NiMoCl6 (R-3)

This crystal was built from NiMoF6 (R-3; itself a constructed crystal) by replacing F by Cl.

Method
We optimised the atoms and lattice with plane-wave r2SCAN in our DFT code, keeping the symmetry. We then ran PBEsol+SOC (VASP) on the result. For comparison we relaxed it with the hybrid HSE06 (our DFT code) and PBEsol (our DFT code).

Computing times, on virtual CPUs of a shared AMD EPYC server
Method | k-points | One run
r2SCAN (our DFT code) | 7×7×7 | 1.8 min on 1 CPU
PBEsol (our DFT code) | 7×7×7 | 64 s on 1 CPU
PBEsol+SOC (VASP) | 7×7×7 | not given
r2SCAN (our DFT code, second run) | 7×7×7 | 1.7 min on 2 CPUs
HSE06 (our DFT code) | 7×7×7 | 90 s on 12 CPUs
PBEsol+DMFT (w2dynamics) | 8×8×8 | not given
One run is the wall time to compute the 8-atom cell from scratch, at fixed geometry with those k-points, plus any analysis of its bands, orbitals and charges, which differs between methods. DMFT's k-points and times are for primitive cells, which can have fewer atoms, and one run covers its bands and all the iterations of its loop.

The density of states is a broadened average over interpolated bands, and can be 20% or more from the value at the Fermi level itself. Bulk NiMoCl6 was computed with one antiparallel order, which can lower its symmetry. At its relaxed geometry under PBEsol, the parallel order ends within 15 meV per magnetic atom, so the true order is left open. That test may not hold for r2SCAN, which finds much larger moments.

Structure
The crystal is trigonal (R-3). Its primitive cell in POSCAR format:
NiMoCl6
1.0
-5.4421 3.0061 1.7356
-5.4421 0 -3.4711
-5.4421 -3.0061 1.7356
Cl Ni Mo
6 1 1
Direct
0.0967 0.4065 0.7449
0.9033 0.5935 0.2551
0.4065 0.7449 0.0967
0.5935 0.2551 0.9033
0.7449 0.0967 0.4065
0.2551 0.9033 0.5935
0 0 0
0.5 0.5 0.5

Properties
Property | r2SCAN | HSE06 | PBEsol | PBEsol+SOC
Band gap (eV) | 0.10 | 1.18 | 0.00 | 0.00
Formation energy (eV/atom) | −1.037 | −1.002 | −0.795 | n/a
Volume per atom (Å³) | 21.29 | 21.89 | 20.01 | n/a
Bulk modulus (GPa) | 38 | 33 | 38 | n/a
Density of states at E_F (states/eV per atom) | n/a | n/a | 0.45 | 0.48
Shear modulus (GPa) | 28 | 25 | 29 | n/a
Debye temperature from elasticity (K) | 334 | 313 | 333 | n/a
Highest phonon at Γ (cm⁻¹) | n/a | 354 | 350 | n/a

Dynamical mean-field theory (PBEsol+DMFT in w2dynamics; U = 3.7 eV and J = 0.53 eV on Mo d; U = 8.9 eV and J = 0.93 eV on Ni d; a static U of 4 eV on Cl p) describes the paramagnet at 600 K. Such results depend on U and J, and some true Mott insulators stay metals. The paramagnet is a metal whose carriers scatter off the localised d electrons of Ni, so no mass enhancement is given. It has unscreened d moments of up to 1.9 μB.

Stability
At 0 K, PBEsol finds no imaginary vibration at the zone centre.